Relaxed structures: Immm V3B4(001) on P-6m2 WC(10-10)

1 cell of V3B4(001) on 1 of WC(10-10), with [100] along [0001]; the film is strained by −3.9% and −4.5% in the plane and +1.7% along its normal. The learned potential PET-MAD placed the film on the substrate, for up to three pairs of terminations. DFT then relaxed up to 6 Å on each side of the interface, with the rest of the substrate held and the rest of the film rigid, and the same atoms of each slab alone.

The interface (8 B, 5 C, 6 V and 5 W atoms), relaxed in r2SCAN+rVV10:
24
Lattice="2.8329 0 0 0 2.9049 0 0 0 38.4" pbc="T T F"
W 2.83 2.905 7.152
C 1.413 1.452 7.878
W 2.831 1.453 9.582
C 1.411 0 10.438
W 0 0 12.113
C 1.416 1.453 12.951
W 0 1.453 14.632
C 1.417 0 15.467
W 0.001 0 17.154
C 1.417 1.453 17.987
V 0.001 1.453 19.562
B 1.417 0 20.399
B 0.001 0 21.261
V 1.417 1.453 22.156
B 0.001 0.001 23.021
B 1.418 0.001 23.973
V 0.001 1.453 24.671
V 1.418 0.001 26.313
B 0.001 1.453 27.016
B 1.417 1.452 27.96
V 0.001 0.001 28.802
B 1.417 1.452 29.706
B 0.002 1.448 30.676
V 1.417 2.904 31.254

The strained slab of Immm V3B4(001) alone (8 B and 6 V atoms), relaxed in r2SCAN+rVV10:
14
Lattice="2.8329 0 0 0 2.9049 0 0 0 25.6" pbc="T T F"
V 0.005 1.454 6.999
B 1.421 0.001 7.622
B 0.005 0.002 8.568
V 1.421 1.454 9.465
B 0.005 0.002 10.327
B 1.421 0.002 11.271
V 0.005 1.454 11.977
V 1.422 0.002 13.619
B 0.005 1.455 14.322
B 1.421 1.454 15.266
V 0.005 0.002 16.108
B 1.421 1.453 17.012
B 0.006 1.45 17.982
V 1.421 0 18.56
